Relaxed structures from a DFT study of an adlayer of NH3 on W(110)

They can include metastable forms and reference structures, such as a clean host or a free molecule. Learned potentials proposed many of the starting structures, and made any amorphous part.

A slab (H24N8W64), relaxed in rev-vdW-DF2 with the first 32 atoms held:
96
Lattice="10.9878 0 0 -3.6626 10.3594 0 0 0 22.5" pbc="T T F"
W 0 0 6
W 2.747 0 6
W 5.494 0 6
W 8.241 0 6
W -0.916 2.59 6
W 1.831 2.59 6
W 4.578 2.59 6
W 7.325 2.59 6
W -1.831 5.18 6
W 0.916 5.18 6
W 3.663 5.18 6
W 6.41 5.18 6
W -2.747 7.769 6
W 0 7.769 6
W 2.747 7.769 6
W 5.494 7.769 6
W 0.916 1.295 8.243
W 3.663 1.295 8.243
W 6.41 1.295 8.243
W 9.156 1.295 8.243
W 0 3.885 8.243
W 2.747 3.885 8.243
W 5.494 3.885 8.243
W 8.241 3.885 8.243
W -0.916 6.475 8.243
W 1.831 6.475 8.243
W 4.578 6.475 8.243
W 7.325 6.475 8.243
W -1.831 9.064 8.243
W 0.916 9.064 8.243
W 3.663 9.064 8.243
W 6.41 9.064 8.243
W 0 0 10.481
W 2.747 0 10.486
W 5.494 0 10.481
W 8.241 0 10.486
W -0.916 2.59 10.486
W 1.831 2.59 10.481
W 4.579 2.59 10.486
W 7.325 2.59 10.481
W -1.831 5.18 10.481
W 0.916 5.18 10.486
W 3.663 5.18 10.481
W 6.409 5.18 10.486
W -2.747 7.769 10.486
W 0 7.77 10.481
W 2.747 7.77 10.486
W 5.494 7.77 10.481
W 3.663 1.295 12.612
W 9.157 1.295 12.612
W 0 3.885 12.612
W 5.494 3.885 12.612
W 1.831 6.475 12.612
W 7.326 6.475 12.612
W -1.831 9.065 12.612
W 3.663 9.065 12.612
W 0.896 1.309 12.746
W 6.43 1.282 12.746
W 2.767 3.871 12.746
W 8.221 3.899 12.746
W -0.895 6.461 12.746
W 4.559 6.489 12.747
W 0.896 9.079 12.746
W 6.429 9.051 12.746
N 1.21 1.09 15.054
N 6.12 1.506 15.054
N 8.537 3.68 15.054
N 2.455 4.096 15.054
N 4.874 6.27 15.055
N -1.207 6.686 15.054
N 1.213 8.86 15.054
N 6.117 9.274 15.054
H 1.203 0.086 15.278
H 5.175 1.167 15.28
H 2.154 1.432 15.277
H 6.13 2.51 15.276
H 8.533 2.677 15.278
H 1.511 3.757 15.279
H 9.479 4.026 15.276
H 2.466 5.099 15.276
H 4.868 5.267 15.279
H -2.152 6.348 15.278
H 5.817 6.613 15.276
H -1.195 7.689 15.277
H 1.208 7.857 15.278
H 5.173 8.934 15.277
H 2.156 9.204 15.276
H 6.127 10.278 15.278
H 6.815 1.013 15.632
H 0.514 1.582 15.632
H 3.151 3.602 15.632
H 7.839 4.17 15.632
H -0.513 6.191 15.633
H 4.178 6.762 15.634
H 6.812 8.781 15.633
H 0.517 9.351 15.633

A slab (H24N8W64), relaxed in rev-vdW-DF2 with the first 32 atoms held:
96
Lattice="10.9878 0 0 -3.6626 10.3594 0 0 0 22.5" pbc="T T F"
W 0 0 6
W 2.747 0 6
W 5.494 0 6
W 8.241 0 6
W -0.916 2.59 6
W 1.831 2.59 6
W 4.578 2.59 6
W 7.325 2.59 6
W -1.831 5.18 6
W 0.916 5.18 6
W 3.663 5.18 6
W 6.41 5.18 6
W -2.747 7.769 6
W 0 7.769 6
W 2.747 7.769 6
W 5.494 7.769 6
W 0.916 1.295 8.243
W 3.663 1.295 8.243
W 6.41 1.295 8.243
W 9.156 1.295 8.243
W 0 3.885 8.243
W 2.747 3.885 8.243
W 5.494 3.885 8.243
W 8.241 3.885 8.243
W -0.916 6.475 8.243
W 1.831 6.475 8.243
W 4.578 6.475 8.243
W 7.325 6.475 8.243
W -1.831 9.064 8.243
W 0.916 9.064 8.243
W 3.663 9.064 8.243
W 6.41 9.064 8.243
W 0 0 10.479
W 2.747 0 10.489
W 5.494 0 10.479
W 8.241 0 10.489
W -0.915 2.59 10.487
W 1.831 2.59 10.479
W 4.578 2.59 10.487
W 7.325 2.59 10.479
W -1.831 5.18 10.479
W 0.916 5.18 10.489
W 3.663 5.18 10.479
W 6.41 5.18 10.489
W -2.747 7.77 10.487
W 0 7.769 10.479
W 2.747 7.77 10.487
W 5.494 7.77 10.479
W 3.653 1.281 12.616
W 9.147 1.282 12.616
W 0.011 3.9 12.615
W 5.504 3.9 12.615
W 1.822 6.461 12.616
W 7.316 6.461 12.616
W -1.821 9.08 12.615
W 3.674 9.079 12.615
W 0.92 1.293 12.743
W 6.414 1.293 12.743
W 2.744 3.888 12.743
W 8.238 3.888 12.743
W -0.912 6.473 12.743
W 4.582 6.473 12.743
W 0.913 9.068 12.743
W 6.407 9.067 12.743
N 0.686 1.457 15.063
N 6.19 1.469 15.063
N 2.974 3.722 15.062
N 8.476 3.737 15.063
N -1.134 6.648 15.063
N 4.348 6.636 15.062
N 1.152 8.916 15.063
N 6.637 8.902 15.063
H -0.245 1.106 15.32
H 5.261 1.125 15.335
H 0.707 2.45 15.322
H 6.217 2.466 15.307
H 2.955 2.728 15.319
H 8.462 2.747 15.336
H 3.903 4.075 15.323
H 9.406 4.097 15.309
H -2.062 6.305 15.337
H 3.417 6.286 15.319
H -1.106 7.646 15.307
H 4.371 7.629 15.322
H 1.139 7.926 15.335
H 6.619 7.908 15.319
H 2.082 9.277 15.307
H 7.566 9.255 15.323
H 1.412 0.942 15.583
H 6.921 0.961 15.582
H 2.245 4.234 15.581
H 7.751 4.257 15.58
H -0.402 6.139 15.581
H 5.074 6.12 15.582
H 0.427 9.435 15.581
H 5.908 9.413 15.582

A slab (H27N9W64), relaxed in rev-vdW-DF2 with the first 32 atoms held:
100
Lattice="10.9878 0 0 -3.6626 10.3594 0 0 0 22.5" pbc="T T F"
W 0 0 6
W 2.747 0 6
W 5.494 0 6
W 8.241 0 6
W -0.916 2.59 6
W 1.831 2.59 6
W 4.578 2.59 6
W 7.325 2.59 6
W -1.831 5.18 6
W 0.916 5.18 6
W 3.663 5.18 6
W 6.41 5.18 6
W -2.747 7.769 6
W 0 7.769 6
W 2.747 7.769 6
W 5.494 7.769 6
W 0.916 1.295 8.243
W 3.663 1.295 8.243
W 6.41 1.295 8.243
W 9.156 1.295 8.243
W 0 3.885 8.243
W 2.747 3.885 8.243
W 5.494 3.885 8.243
W 8.241 3.885 8.243
W -0.916 6.475 8.243
W 1.831 6.475 8.243
W 4.578 6.475 8.243
W 7.325 6.475 8.243
W -1.831 9.064 8.243
W 0.916 9.064 8.243
W 3.663 9.064 8.243
W 6.41 9.064 8.243
W 5.487 0.011 10.49
W 8.239 0 10.483
W 1.841 2.583 10.473
W 4.587 2.574 10.49
W 7.326 2.594 10.483
W 10.062 2.603 10.477
W 0.902 5.193 10.486
W 3.653 5.192 10.484
W 6.408 5.174 10.484
W 9.153 5.18 10.477
W -2.741 7.773 10.495
W 0.002 7.769 10.502
W 2.754 7.76 10.486
W 5.495 7.769 10.478
W -3.654 10.346 10.484
W -0.915 10.357 10.488
W 0.898 1.331 12.63
W 9.17 1.301 12.612
W 0.004 3.868 12.621
W 2.742 3.879 12.613
W 5.479 3.878 12.628
W 7.326 6.463 12.609
W 0.938 9.074 12.643
W 3.651 9.05 12.616
W 3.666 1.287 12.73
W 6.417 1.29 12.743
W 8.228 3.892 12.745
W -0.92 6.458 12.735
W 1.825 6.475 12.743
W 4.591 6.485 12.719
W -1.823 9.09 12.726
W 6.412 9.055 12.723
N 3.496 1.677 15.047
N 1.977 6.287 15.025
N 4.992 6.321 15.047
N -1.015 6.431 15.036
N -1.79 9.32 15.044
N 6.166 9.285 15.048
N 6.467 1.006 15.075
N 8.223 3.682 15.062
H 6.011 6.471 15.106
H 5.98 0.102 15.194
H 2.515 1.917 15.248
H 4.039 2.55 15.151
H 2.8 5.702 15.194
H -2.02 6.551 15.23
H 5.156 9.21 15.226
H -2.214 10.234 15.249
H 8.768 2.838 15.286
H 7.235 3.529 15.293
H -0.791 9.366 15.291
H 6.451 10.251 15.271
H 7.437 0.873 15.382
H 4.827 5.35 15.357
H 2.116 7.218 15.444
H 0.403 3.325 15.456
H -0.689 5.553 15.48
H 1.196 5.805 15.479
H -0.497 7.21 15.46
H 8.566 4.458 15.634
H -2.253 8.611 15.629
H 3.821 0.975 15.728
H 6.029 1.718 15.676
H 4.524 6.98 15.69
H 6.654 8.622 15.668
N 0.273 3.861 16.338
H 1.186 3.857 16.808
H -0.351 3.301 16.93

A slab (H27N9W64), relaxed in rev-vdW-DF2 with the first 32 atoms held:
100
Lattice="10.9878 0 0 -3.6626 10.3594 0 0 0 22.5" pbc="T T F"
W 0 0 6
W 2.747 0 6
W 5.494 0 6
W 8.241 0 6
W -0.916 2.59 6
W 1.831 2.59 6
W 4.578 2.59 6
W 7.325 2.59 6
W -1.831 5.18 6
W 0.916 5.18 6
W 3.663 5.18 6
W 6.41 5.18 6
W -2.747 7.769 6
W 0 7.769 6
W 2.747 7.769 6
W 5.494 7.769 6
W 0.916 1.295 8.243
W 3.663 1.295 8.243
W 6.41 1.295 8.243
W 9.156 1.295 8.243
W 0 3.885 8.243
W 2.747 3.885 8.243
W 5.494 3.885 8.243
W 8.241 3.885 8.243
W -0.916 6.475 8.243
W 1.831 6.475 8.243
W 4.578 6.475 8.243
W 7.325 6.475 8.243
W -1.831 9.064 8.243
W 0.916 9.064 8.243
W 3.663 9.064 8.243
W 6.41 9.064 8.243
W 5.486 0.013 10.489
W 1.843 2.584 10.475
W 4.586 2.576 10.489
W 7.327 2.595 10.484
W 10.062 2.602 10.477
W 0.902 5.19 10.483
W 3.653 5.193 10.488
W 6.409 5.175 10.485
W 9.152 5.181 10.48
W -2.741 7.774 10.495
W 0.001 7.768 10.5
W 2.754 7.758 10.486
W 5.495 7.768 10.478
W -3.653 10.347 10.483
W -0.917 10.358 10.486
W 4.577 10.358 10.482
W 0.898 1.332 12.631
W 9.172 1.291 12.61
W 0.007 3.872 12.618
W 2.743 3.893 12.626
W 5.486 3.871 12.625
W 7.321 6.457 12.611
W 0.932 9.089 12.633
W 3.647 9.051 12.612
W 3.662 1.294 12.731
W 6.42 1.289 12.742
W -0.917 6.46 12.734
W 1.835 6.477 12.738
W 4.588 6.479 12.725
W 6.408 9.049 12.722
W -1.823 9.086 12.725
W 8.227 3.893 12.751
N 3.5 1.653 15.049
N -1.008 6.382 15.04
N 1.877 6.615 15.024
N 6.154 9.183 15.042
N -1.834 9.314 15.04
N 6.475 1 15.073
N 8.336 3.601 15.063
H 5.989 5.993 15.06
N 4.966 6.146 15.074
H 5.968 0.107 15.192
H 4.038 2.528 15.168
H 8.887 2.743 15.219
H -2.025 6.371 15.202
H 5.14 9.084 15.187
H 2.52 1.877 15.269
H 4.544 5.237 15.326
H 2.86 6.673 15.289
H 1.457 7.517 15.29
H -0.839 9.379 15.298
H -2.285 10.213 15.26
H 7.443 0.843 15.377
H 0.632 3.406 15.398
H 7.365 3.446 15.352
H 6.426 10.127 15.355
H -0.58 5.538 15.463
H 1.437 5.836 15.532
H -0.613 7.197 15.521
H 8.727 4.345 15.648
H 6.633 8.466 15.605
H -2.284 8.579 15.601
H 3.841 0.938 15.707
H 6.054 1.721 15.677
H 4.762 6.843 15.81
N 0.494 3.895 16.307
H 1.408 3.882 16.776
H -0.118 3.293 16.87

A slab (H27N9W64), relaxed in rev-vdW-DF2 with the first 32 atoms held:
100
Lattice="10.9878 0 0 -3.6626 10.3594 0 0 0 22.5" pbc="T T F"
W 0 0 6
W 2.747 0 6
W 5.494 0 6
W 8.241 0 6
W -0.916 2.59 6
W 1.831 2.59 6
W 4.578 2.59 6
W 7.325 2.59 6
W -1.831 5.18 6
W 0.916 5.18 6
W 3.663 5.18 6
W 6.41 5.18 6
W -2.747 7.769 6
W 0 7.769 6
W 2.747 7.769 6
W 5.494 7.769 6
W 0.916 1.295 8.243
W 3.663 1.295 8.243
W 6.41 1.295 8.243
W 9.156 1.295 8.243
W 0 3.885 8.243
W 2.747 3.885 8.243
W 5.494 3.885 8.243
W 8.241 3.885 8.243
W -0.916 6.475 8.243
W 1.831 6.475 8.243
W 4.578 6.475 8.243
W 7.325 6.475 8.243
W -1.831 9.064 8.243
W 0.916 9.064 8.243
W 3.663 9.064 8.243
W 6.41 9.064 8.243
W 0.002 -0.001 10.502
W 5.495 -0.001 10.478
W 8.247 0.004 10.495
W -0.915 2.587 10.488
W 1.824 2.601 10.49
W 4.577 2.59 10.483
W 7.334 2.576 10.484
W -1.822 5.173 10.473
W 0.925 5.164 10.49
W 3.663 5.184 10.483
W 6.4 5.193 10.477
W -0.01 7.782 10.484
W 2.745 7.764 10.484
W 5.49 7.77 10.477
W 8.227 7.782 10.486
W -0.909 10.35 10.486
W 0.937 1.304 12.644
W 3.651 1.281 12.616
W 5.507 3.89 12.612
W 8.223 3.921 12.63
W -0.921 6.469 12.613
W 1.816 6.468 12.628
W 7.329 6.458 12.621
W 3.663 9.052 12.609
W 6.412 1.285 12.723
W 9.164 1.321 12.726
W 0.004 3.877 12.73
W 2.754 3.88 12.743
W 4.565 6.482 12.744
W 6.405 9.048 12.735
W -1.837 9.065 12.743
W 0.928 9.075 12.719
N 6.165 1.513 15.048
N 9.196 1.551 15.044
N -0.168 4.267 15.047
N -1.687 8.878 15.025
N 1.328 8.91 15.048
N 6.31 9.022 15.037
N 2.804 3.597 15.075
N 4.56 6.272 15.062
H 2.348 9.058 15.107
H 5.155 1.439 15.225
H 8.772 2.465 15.249
H 2.315 2.694 15.195
H -1.149 4.506 15.248
H 0.374 5.141 15.152
H -0.862 8.297 15.194
H 5.305 9.142 15.231
H 10.195 1.598 15.292
H 6.45 2.48 15.273
H 5.102 5.426 15.286
H 3.572 6.123 15.294
H 3.773 3.462 15.383
H 1.162 7.939 15.358
H -1.552 9.81 15.443
H 7.731 5.914 15.451
H 6.636 8.144 15.48
H -2.465 8.392 15.479
H 6.828 9.801 15.459
H 8.734 0.842 15.629
H 4.907 7.047 15.633
H 6.652 0.85 15.669
H 0.158 3.566 15.729
H 2.367 4.311 15.675
H 0.862 9.57 15.69
N 7.603 6.45 16.334
H 8.518 6.444 16.801
H 6.981 5.889 16.928

A slab (H27N9W64), relaxed in rev-vdW-DF2 with the first 32 atoms held:
100
Lattice="10.9878 0 0 -3.6626 10.3594 0 0 0 22.5" pbc="T T F"
W 0 0 6
W 2.747 0 6
W 5.494 0 6
W 8.241 0 6
W -0.916 2.59 6
W 1.831 2.59 6
W 4.578 2.59 6
W 7.325 2.59 6
W -1.831 5.18 6
W 0.916 5.18 6
W 3.663 5.18 6
W 6.41 5.18 6
W -2.747 7.769 6
W 0 7.769 6
W 2.747 7.769 6
W 5.494 7.769 6
W 0.916 1.295 8.243
W 3.663 1.295 8.243
W 6.41 1.295 8.243
W 9.156 1.295 8.243
W 0 3.885 8.243
W 2.747 3.885 8.243
W 5.494 3.885 8.243
W 8.241 3.885 8.243
W -0.916 6.475 8.243
W 1.831 6.475 8.243
W 4.578 6.475 8.243
W 7.325 6.475 8.243
W -1.831 9.064 8.243
W 0.916 9.064 8.243
W 3.663 9.064 8.243
W 6.41 9.064 8.243
W 5.498 0.008 10.475
W 8.24 -0.001 10.487
W 1.819 2.604 10.48
W 4.573 2.586 10.482
W 7.326 2.587 10.482
W 10.06 2.603 10.491
W -1.817 5.171 10.494
W 0.916 5.183 10.513
W 3.648 5.19 10.485
W 6.424 5.171 10.474
W -2.741 7.769 10.497
W 0.002 7.767 10.499
W 2.743 7.766 10.479
W 5.497 7.768 10.473
W -3.657 10.346 10.479
W -0.918 10.355 10.476
W 0.909 1.29 12.604
W 3.648 1.284 12.621
W 9.152 1.28 12.627
W 5.493 3.894 12.605
W 4.607 6.482 12.627
W 7.302 6.461 12.622
W 0.935 9.098 12.631
W 3.652 9.059 12.623
W -0.016 3.862 12.719
W 2.756 3.89 12.732
W 8.228 3.873 12.732
W -0.915 6.479 12.725
W 1.866 6.504 12.746
W -1.815 9.091 12.726
W 6.407 9.051 12.741
W 6.397 1.289 12.757
N -0.002 3.31 15.046
N 3.037 3.814 15.044
N -1.018 6.566 15.018
N 6.199 9.15 15.049
N 6.261 1.097 15.087
H -0.833 2.702 15.102
H 0.792 2.653 15.109
N 7.932 3.904 15.064
H 6.941 4.182 15.121
N 2.083 6.672 15.06
N -1.73 9.491 15.052
H 1.508 0.067 15.159
H 5.651 0.274 15.191
H -2.012 6.715 15.242
H 1.926 7.682 15.2
H 5.195 9.02 15.227
H -0.723 9.625 15.239
H 3.265 2.835 15.257
H 3.845 4.4 15.294
H 3.035 6.473 15.413
H -0.467 7.344 15.4
H 6.473 10.077 15.401
H 7.168 0.882 15.52
H 8.029 2.957 15.451
H -0.705 5.694 15.462
H 5.49 6.239 15.474
H 6.716 8.403 15.533
H 5.82 1.892 15.565
H 2.257 4.1 15.65
H 8.467 4.553 15.652
H 1.427 6.153 15.659
H -2.132 8.865 15.767
H 0.025 3.922 15.888
N 4.948 6.156 16.356
H 5.428 5.457 16.935
H 5.027 7.05 16.854

A slab (H27N9W64), relaxed in rev-vdW-DF2 with the first 32 atoms held:
100
Lattice="10.9878 0 0 -3.6626 10.3594 0 0 0 22.5" pbc="T T F"
W 0 0 6
W 2.747 0 6
W 5.494 0 6
W 8.241 0 6
W -0.916 2.59 6
W 1.831 2.59 6
W 4.578 2.59 6
W 7.325 2.59 6
W -1.831 5.18 6
W 0.916 5.18 6
W 3.663 5.18 6
W 6.41 5.18 6
W -2.747 7.769 6
W 0 7.769 6
W 2.747 7.769 6
W 5.494 7.769 6
W 0.916 1.295 8.243
W 3.663 1.295 8.243
W 6.41 1.295 8.243
W 9.156 1.295 8.243
W 0 3.885 8.243
W 2.747 3.885 8.243
W 5.494 3.885 8.243
W 8.241 3.885 8.243
W -0.916 6.475 8.243
W 1.831 6.475 8.243
W 4.578 6.475 8.243
W 7.325 6.475 8.243
W -1.831 9.064 8.243
W 0.916 9.064 8.243
W 3.663 9.064 8.243
W 6.41 9.064 8.243
W 5.496 -0.001 10.487
W 8.244 0.006 10.488
W -0.911 2.593 10.481
W 1.821 2.597 10.483
W 4.589 2.58 10.479
W 7.322 2.583 10.479
W -1.823 5.166 10.479
W 0.915 5.18 10.485
W 3.65 5.192 10.487
W 6.399 5.193 10.476
W 0.004 7.77 10.499
W 2.743 7.764 10.498
W 5.491 7.773 10.479
W 8.231 7.778 10.484
W -3.65 10.347 10.49
W -0.902 10.351 10.487
W 0.927 1.296 12.642
W 3.662 1.321 12.633
W 9.171 1.316 12.634
W 2.752 3.856 12.628
W 5.49 3.894 12.62
W 8.226 3.895 12.644
W -0.944 6.439 12.621
W 7.332 6.457 12.619
W 3.673 9.088 12.616
W 1.816 6.449 12.743
W 4.576 6.49 12.735
W -1.833 9.056 12.724
W 0.93 9.081 12.725
W 6.403 9.057 12.729
W 6.439 1.308 12.754
W -0.009 3.871 12.751
N 4.76 6.336 15.031
N -1.829 8.935 15.011
N 6.452 1.694 15.076
H 7.042 2.538 15.116
N -0.137 3.709 15.057
N 1.745 6.296 15.057
N 6.156 9.242 15.056
N 1.106 9.353 15.067
H 5.145 9.42 15.146
H 2.131 9.468 15.113
H -0.534 2.77 15.195
H 4.362 5.429 15.301
H 0.738 6.358 15.253
H 5.74 6.353 15.35
H -1.04 8.337 15.273
H -2.672 8.465 15.344
H 0.672 10.26 15.291
H 5.523 1.937 15.445
H 3.047 2.981 15.379
H -0.806 4.395 15.426
H 2.086 5.401 15.446
H 8.147 6.007 15.363
H -1.741 9.864 15.447
H 6.639 10.096 15.37
H 4.261 7.089 15.522
H 0.755 3.771 15.566
H 2.219 7.062 15.551
H 6.887 0.969 15.658
H 6.406 8.445 15.661
H 0.821 8.668 15.783
N 2.793 3.425 16.285
N 7.691 6.243 16.268
H 7.375 5.344 16.654
H 2.337 2.692 16.843
H 3.676 3.637 16.765
H 8.427 6.582 16.899

A slab (H27N9W64), relaxed in rev-vdW-DF2 with the first 32 atoms held:
100
Lattice="10.9878 0 0 -3.6626 10.3594 0 0 0 22.5" pbc="T T F"
W 0 0 6
W 2.747 0 6
W 5.494 0 6
W 8.241 0 6
W -0.916 2.59 6
W 1.831 2.59 6
W 4.578 2.59 6
W 7.325 2.59 6
W -1.831 5.18 6
W 0.916 5.18 6
W 3.663 5.18 6
W 6.41 5.18 6
W -2.747 7.769 6
W 0 7.769 6
W 2.747 7.769 6
W 5.494 7.769 6
W 0.916 1.295 8.243
W 3.663 1.295 8.243
W 6.41 1.295 8.243
W 9.156 1.295 8.243
W 0 3.885 8.243
W 2.747 3.885 8.243
W 5.494 3.885 8.243
W 8.241 3.885 8.243
W -0.916 6.475 8.243
W 1.831 6.475 8.243
W 4.578 6.475 8.243
W 7.325 6.475 8.243
W -1.831 9.064 8.243
W 0.916 9.064 8.243
W 3.663 9.064 8.243
W 6.41 9.064 8.243
W 2.747 0 10.482
W 5.488 0.015 10.488
W 1.828 2.588 10.482
W 4.589 2.581 10.487
W 7.323 2.589 10.482
W 10.063 2.605 10.483
W 0.912 5.181 10.48
W 3.652 5.191 10.474
W 6.425 5.171 10.491
W 9.153 5.178 10.502
W 0.001 7.768 10.488
W 2.742 7.766 10.473
W 5.51 7.764 10.485
W 8.235 7.777 10.494
W -3.653 10.346 10.485
W 4.575 10.355 10.482
W 0.898 1.294 12.618
W 9.165 1.294 12.608
W 2.771 3.902 12.613
W 5.471 3.887 12.635
W -0.908 6.476 12.632
W 4.557 6.464 12.614
W 3.659 9.043 12.63
W 0.935 9.065 12.622
W 3.656 1.283 12.73
W 6.415 1.297 12.739
W 0.016 3.897 12.73
W 8.224 3.864 12.74
W 1.825 6.494 12.748
W 7.334 6.459 12.731
W -1.828 9.079 12.727
W 6.412 9.075 12.724
N 6.881 6.418 15.01
N -1.517 8.902 15.039
H 10.094 0.045 15.123
N 6.495 1.129 15.058
N 3.414 1.462 15.051
N 8.294 3.745 15.055
N 0.294 3.806 15.052
N 2.021 6.6 15.059
H 6.028 6.979 15.138
N 6.261 9.386 15.058
H 3.652 2.446 15.231
H 1.312 3.874 15.177
H 6.606 5.449 15.179
H 2.426 7.532 15.222
H -0.51 9.062 15.187
H 6 0.252 15.272
H 7.474 0.993 15.332
H 2.413 1.343 15.253
H 8.855 2.91 15.266
H -1.694 7.925 15.313
H 0.003 2.886 15.416
H 8.778 4.57 15.435
H 2.681 5.892 15.408
H 5.292 9.201 15.352
H 7.39 3.645 15.543
H 6.107 1.915 15.598
H -0.148 4.564 15.593
H 1.127 6.537 15.56
H -2.049 9.542 15.649
H 3.956 0.843 15.67
H 4.824 4.228 15.747
H 7.594 6.695 15.705
H 6.899 8.915 15.717
N 5.375 3.931 16.575
H 4.768 3.32 17.134
H 5.519 4.772 17.146

A slab (H27N9W64), relaxed in rev-vdW-DF2 with the first 32 atoms held:
100
Lattice="10.9878 0 0 -3.6626 10.3594 0 0 0 22.5" pbc="T T F"
W 0 0 6
W 2.747 0 6
W 5.494 0 6
W 8.241 0 6
W -0.916 2.59 6
W 1.831 2.59 6
W 4.578 2.59 6
W 7.325 2.59 6
W -1.831 5.18 6
W 0.916 5.18 6
W 3.663 5.18 6
W 6.41 5.18 6
W -2.747 7.769 6
W 0 7.769 6
W 2.747 7.769 6
W 5.494 7.769 6
W 0.916 1.295 8.243
W 3.663 1.295 8.243
W 6.41 1.295 8.243
W 9.156 1.295 8.243
W 0 3.885 8.243
W 2.747 3.885 8.243
W 5.494 3.885 8.243
W 8.241 3.885 8.243
W -0.916 6.475 8.243
W 1.831 6.475 8.243
W 4.578 6.475 8.243
W 7.325 6.475 8.243
W -1.831 9.064 8.243
W 0.916 9.064 8.243
W 3.663 9.064 8.243
W 6.41 9.064 8.243
W 2.747 0 10.482
W 5.488 0.015 10.488
W 1.828 2.588 10.482
W 4.589 2.581 10.487
W 7.323 2.589 10.482
W 10.063 2.605 10.483
W 0.912 5.181 10.48
W 3.652 5.191 10.474
W 6.425 5.171 10.491
W 9.153 5.178 10.502
W 0.001 7.768 10.488
W 2.742 7.766 10.473
W 5.51 7.764 10.485
W 8.235 7.777 10.494
W -3.653 10.346 10.485
W 4.575 10.355 10.482
W 0.898 1.294 12.618
W 9.165 1.294 12.608
W 2.771 3.903 12.613
W 5.471 3.887 12.635
W -0.908 6.476 12.632
W 4.557 6.464 12.614
W 3.659 9.043 12.63
W 0.935 9.065 12.622
W 3.656 1.283 12.73
W 6.415 1.297 12.739
W 0.016 3.897 12.729
W 8.224 3.864 12.739
W 1.825 6.494 12.748
W 7.333 6.46 12.73
W -1.828 9.079 12.727
W 6.412 9.075 12.724
N 6.88 6.415 15.01
N -1.519 8.903 15.039
H 10.094 0.043 15.123
N 6.496 1.129 15.058
N 3.416 1.462 15.051
N 8.296 3.745 15.055
N 0.296 3.806 15.052
N 2.021 6.601 15.059
H 6.029 6.977 15.142
N 6.261 9.384 15.058
H 3.658 2.446 15.231
H 1.314 3.876 15.176
H 6.602 5.444 15.171
H 2.427 7.533 15.221
H -0.512 9.062 15.188
H 6.002 0.252 15.273
H 7.476 0.994 15.33
H 2.415 1.347 15.254
H 8.86 2.91 15.264
H -1.698 7.927 15.314
H 0.006 2.885 15.415
H 8.779 4.57 15.435
H 2.679 5.892 15.409
H 5.292 9.199 15.351
H 7.393 3.641 15.543
H 6.109 1.915 15.599
H -0.147 4.563 15.594
H 1.126 6.54 15.56
H -2.05 9.545 15.647
H 3.957 0.841 15.669
H 7.594 6.683 15.707
H 6.899 8.912 15.716
H 4.828 4.226 15.759
N 5.381 3.921 16.584
H 4.769 3.316 17.144
H 5.537 4.76 17.156

A slab (H30N10W64), relaxed in rev-vdW-DF2 with the first 32 atoms held:
104
Lattice="10.9878 0 0 -3.6626 10.3594 0 0 0 22.5" pbc="T T F"
W 0 0 6
W 2.747 0 6
W 5.494 0 6
W 8.241 0 6
W -0.916 2.59 6
W 1.831 2.59 6
W 4.578 2.59 6
W 7.325 2.59 6
W -1.831 5.18 6
W 0.916 5.18 6
W 3.663 5.18 6
W 6.41 5.18 6
W -2.747 7.769 6
W 0 7.769 6
W 2.747 7.769 6
W 5.494 7.769 6
W 0.916 1.295 8.243
W 3.663 1.295 8.243
W 6.41 1.295 8.243
W 9.156 1.295 8.243
W 0 3.885 8.243
W 2.747 3.885 8.243
W 5.494 3.885 8.243
W 8.241 3.885 8.243
W -0.916 6.475 8.243
W 1.831 6.475 8.243
W 4.578 6.475 8.243
W 7.325 6.475 8.243
W -1.831 9.064 8.243
W 0.916 9.064 8.243
W 3.663 9.064 8.243
W 6.41 9.064 8.243
W 5.495 0.001 10.478
W 8.247 0.006 10.491
W 10.986 -0.001 10.495
W -0.916 2.587 10.478
W 1.825 2.604 10.487
W 4.578 2.588 10.492
W 7.322 2.585 10.49
W -1.816 5.179 10.469
W 0.925 5.165 10.487
W 3.679 5.175 10.495
W 6.395 5.188 10.486
W -0.008 7.785 10.487
W 2.744 7.763 10.48
W 5.492 7.769 10.48
W 8.225 7.775 10.483
W -0.909 10.346 10.485
W 0.928 1.324 12.619
W 3.652 1.266 12.611
W 8.267 3.926 12.595
W -0.928 6.489 12.632
W 1.819 6.452 12.616
W 7.346 6.474 12.624
W 3.646 9.04 12.598
W 6.402 1.271 12.718
W 9.161 1.321 12.722
W 0.001 3.887 12.732
W 2.748 3.873 12.735
W 5.505 3.89 12.713
W 4.58 6.486 12.739
W -1.836 9.076 12.732
W 0.921 9.053 12.731
W 6.4 9.056 12.73
H 1.9 2.753 15.046
H 6.808 3.432 15.015
N 5.926 3.96 15.003
N 6.252 8.94 15.043
N -1.767 9.448 15.011
N 6.262 1.003 15.068
N 9.255 1.503 15.051
N 2.678 3.436 15.058
N -0.17 4.301 15.053
N 4.414 6.482 15.09
N 1.036 8.627 15.096
H -0.896 9.983 15.12
H 6.636 0.051 15.198
H 5.241 0.964 15.208
H 10.269 1.512 15.247
H -1.13 4.652 15.186
H 6.187 4.923 15.234
H 0.457 5.109 15.188
H 0.45 7.782 15.19
H 2.011 8.319 15.206
H 5.234 8.998 15.189
H 8.885 2.434 15.283
H 3.502 2.883 15.325
H 3.832 5.671 15.321
H 3.852 7.316 15.295
H -2.507 10.109 15.277
H 6.574 8.028 15.398
H 8.123 6.313 15.554
H -1.77 8.629 15.636
H 6.69 9.667 15.622
H 8.794 0.81 15.655
H 5.299 3.593 15.738
H 5.248 6.497 15.698
H 6.673 1.612 15.791
H 0.027 3.585 15.768
H 2.496 4.149 15.783
H 0.823 9.286 15.863
N 7.56 6.391 16.426
H 7.653 5.487 16.905
H 8.032 7.074 17.033
